Relaxed structures: Au3Al2

Films of Au3Al2 with (100) faces were cut to different thicknesses. Each has the bulk's composition, and bare surfaces. The in-plane lattice was held at the bulk's, and all atoms relaxed.

Au3Al2 (Pnma), relaxed in PBEsol:
{"group": "Pnma", "cell": {"a": 11.933, "b": 3.617, "c": 8.055}, "sites": [["Al", "4c", 0.0118, 0.75, 0.3547], ["Al", "4c", 0.2344, 0.25, 0.1312], ["Au", "4c", 0.0183, 0.25, 0.1272], ["Au", "4c", 0.1581, 0.25, 0.443], ["Au", "4c", 0.1717, 0.25, 0.8207]]}

Au3Al2 (Pnma), relaxed in r2SCAN+D4:
{"group": "Pnma", "cell": {"a": 12.087, "b": 3.6, "c": 8.026}, "sites": [["Al", "4c", 0.0102, 0.75, 0.3548], ["Al", "4c", 0.2351, 0.25, 0.1295], ["Au", "4c", 0.0223, 0.25, 0.1269], ["Au", "4c", 0.1567, 0.25, 0.4418], ["Au", "4c", 0.1714, 0.25, 0.819]]}

The (100) surface of Au3Al2 (Pnma), 6.0 Å film, relaxed in r2SCAN:
10
Lattice="3.6276 0 0 0 8.0408 0 0 0 18.6891" pbc="T T F"
Au 2.721 3.793 7.146
Au 2.721 7.199 7.098
Al 0.907 5.547 7.413
Au 2.721 1.406 8.64
Al 0.907 3.145 8.959
Al 2.721 7.165 9.731
Au 0.907 5.426 10.049
Al 2.721 1.526 11.276
Au 0.907 7.814 11.543
Au 0.907 3.179 11.591

The (100) surface of Au3Al2 (Pnma), 6.0 Å film, relaxed in PBEsol:
10
Lattice="3.6174 0 0 0 8.0547 0 0 0 18.6891" pbc="T T F"
Au 2.713 7.215 7.094
Au 2.713 3.813 7.198
Al 0.904 5.566 7.449
Au 2.713 1.398 8.618
Al 0.904 3.134 8.99
Al 2.713 7.161 9.699
Au 0.904 5.425 10.072
Al 2.713 1.539 11.24
Au 0.904 7.841 11.492
Au 0.904 3.188 11.596

The (100) surface of Au3Al2 (Pnma), 6.0 Å film, relaxed in r2SCAN+D4:
10
Lattice="3.6012 0 0 0 8.025 0 0 0 18.6891" pbc="T T F"
Au 2.701 3.774 7.135
Au 2.701 7.198 7.088
Al 0.9 5.535 7.412
Au 2.701 1.402 8.644
Al 0.9 3.14 8.965
Al 2.701 7.152 9.725
Au 0.9 5.414 10.045
Al 2.701 1.523 11.277
Au 0.9 3.185 11.601
Au 0.9 7.786 11.555

The (100) surface of Au3Al2 (Pnma), 11.9 Å film, relaxed in r2SCAN:
20
Lattice="3.6276 0 0 0 8.0408 0 0 0 24.6574" pbc="T T F"
Au 2.721 7.325 6.623
Al 0.907 5.588 6.762
Au 2.721 4.365 8.136
Au 2.721 1.492 8.346
Al 2.721 6.991 9.127
Al 0.907 2.935 9.35
Au 0.907 5.493 10.235
Au 0.907 0.418 10.471
Au 0.907 3.039 11.914
Al 2.721 1.225 12.189
Al 0.907 6.816 12.468
Au 2.721 5.002 12.743
Au 2.721 7.623 14.186
Au 2.721 2.548 14.422
Al 2.721 5.106 15.307
Al 0.907 1.05 15.53
Au 0.907 6.549 16.312
Au 0.907 3.676 16.522
Al 2.721 2.453 17.895
Au 0.907 0.716 18.035

The (100) surface of Au3Al2 (Pnma), 11.9 Å film, relaxed in PBEsol:
20
Lattice="3.6174 0 0 0 8.0547 0 0 0 24.6574" pbc="T T F"
Au 2.713 7.32 6.709
Al 0.904 5.582 6.894
Au 2.713 4.323 8.224
Au 2.713 1.469 8.399
Al 2.713 6.972 9.199
Al 0.904 2.905 9.436
Au 0.904 5.459 10.272
Au 0.904 0.402 10.469
Au 0.904 3.028 11.998
Al 2.713 1.212 12.175
Al 0.904 6.842 12.482
Au 2.713 5.027 12.66
Au 2.713 7.653 14.188
Au 2.713 2.596 14.386
Al 2.713 5.149 15.221
Al 0.904 1.083 15.459
Au 0.904 6.586 16.258
Au 0.904 3.731 16.433
Al 2.713 2.473 17.764
Au 0.904 0.735 17.948

The (100) surface of Au3Al2 (Pnma), 11.9 Å film, relaxed in r2SCAN+D4:
20
Lattice="3.6012 0 0 0 8.025 0 0 0 24.6574" pbc="T T F"
Au 2.701 7.319 6.622
Al 0.9 5.57 6.752
Au 2.701 4.357 8.146
Au 2.701 1.488 8.344
Al 2.701 6.97 9.124
Al 0.9 2.925 9.367
Au 0.9 5.475 10.252
Au 0.9 0.411 10.467
Au 0.9 3.028 11.922
Al 2.701 1.212 12.187
Al 0.9 6.813 12.47
Au 2.701 4.997 12.735
Au 2.701 7.614 14.191
Au 2.701 2.55 14.406
Al 2.701 5.1 15.29
Al 0.9 1.055 15.534
Au 0.9 6.537 16.314
Au 0.9 3.668 16.512
Al 2.701 2.455 17.906
Au 0.9 0.706 18.036

The (100) surface of Au3Al2 (Pnma), 17.9 Å film, relaxed in r2SCAN:
30
Lattice="3.6276 0 0 0 8.0408 0 0 0 30.6257" pbc="T T F"
Au 2.721 7.309 6.597
Al 0.907 5.573 6.776
Au 2.721 4.308 8.073
Au 2.721 1.466 8.326
Al 2.721 6.975 9.097
Al 0.907 2.908 9.331
Au 0.907 5.461 10.159
Au 0.907 0.39 10.438
Au 0.907 2.967 11.887
Al 2.721 1.144 12.172
Al 0.907 6.784 12.424
Au 2.721 4.962 12.581
Au 2.721 7.521 14.178
Au 2.721 2.526 14.344
Al 2.721 5.021 15.171
Al 0.907 1.001 15.455
Au 0.907 6.546 16.282
Au 0.907 3.501 16.447
Au 0.907 0.941 18.045
Al 2.721 2.763 18.202
Al 0.907 5.165 18.453
Au 2.721 6.988 18.739
Au 2.721 4.411 20.188
Au 2.721 1.44 20.467
Al 2.721 6.928 21.295
Al 0.907 2.954 21.528
Au 0.907 5.487 22.3
Au 0.907 0.287 22.553
Al 2.721 1.552 23.85
Au 0.907 3.289 24.029

The (100) surface of Au3Al2 (Pnma), 17.9 Å film, relaxed in PBEsol:
30
Lattice="3.6174 0 0 0 8.0547 0 0 0 30.6257" pbc="T T F"
Au 2.713 7.311 6.724
Al 0.904 5.578 6.943
Au 2.713 4.286 8.211
Au 2.713 1.456 8.418
Al 2.713 6.973 9.214
Al 0.904 2.89 9.457
Au 0.904 5.443 10.238
Au 0.904 0.389 10.484
Au 0.904 2.97 12.01
Al 2.713 1.143 12.204
Al 0.904 6.811 12.485
Au 2.713 4.99 12.57
Au 2.713 7.56 14.221
Au 2.713 2.566 14.353
Al 2.713 5.063 15.158
Al 0.904 1.035 15.467
Au 0.904 6.593 16.272
Au 0.904 3.533 16.405
Au 0.904 0.962 18.055
Al 2.713 2.783 18.141
Al 0.904 5.17 18.422
Au 2.713 6.997 18.616
Au 2.713 4.417 20.142
Au 2.713 1.415 20.388
Al 2.713 6.918 21.169
Al 0.904 2.945 21.412
Au 0.904 5.483 22.207
Au 0.904 0.258 22.414
Al 2.713 1.551 23.683
Au 0.904 3.284 23.902

The (100) surface of Au3Al2 (Pnma), 17.9 Å film, relaxed in r2SCAN+D4:
30
Lattice="3.6012 0 0 0 8.025 0 0 0 30.6257" pbc="T T F"
Au 2.701 7.305 6.603
Al 0.9 5.555 6.769
Au 2.701 4.3 8.086
Au 2.701 1.463 8.336
Al 2.701 6.955 9.101
Al 0.9 2.901 9.357
Au 0.9 5.445 10.18
Au 0.9 0.386 10.444
Au 0.9 2.958 11.903
Al 2.701 1.134 12.18
Al 0.9 6.777 12.431
Au 2.701 4.955 12.588
Au 2.701 7.51 14.188
Au 2.701 2.526 14.34
Al 2.701 5.016 15.167
Al 0.9 1.003 15.459
Au 0.9 6.539 16.285
Au 0.9 3.497 16.438
Au 0.9 0.942 18.037
Al 2.701 2.765 18.194
Al 0.9 5.146 18.445
Au 2.701 6.97 18.722
Au 2.701 4.398 20.182
Au 2.701 1.433 20.446
Al 2.701 6.914 21.268
Al 0.9 2.942 21.525
Au 0.9 5.476 22.289
Au 0.9 0.288 22.539
Al 2.701 1.543 23.856
Au 0.9 3.293 24.022
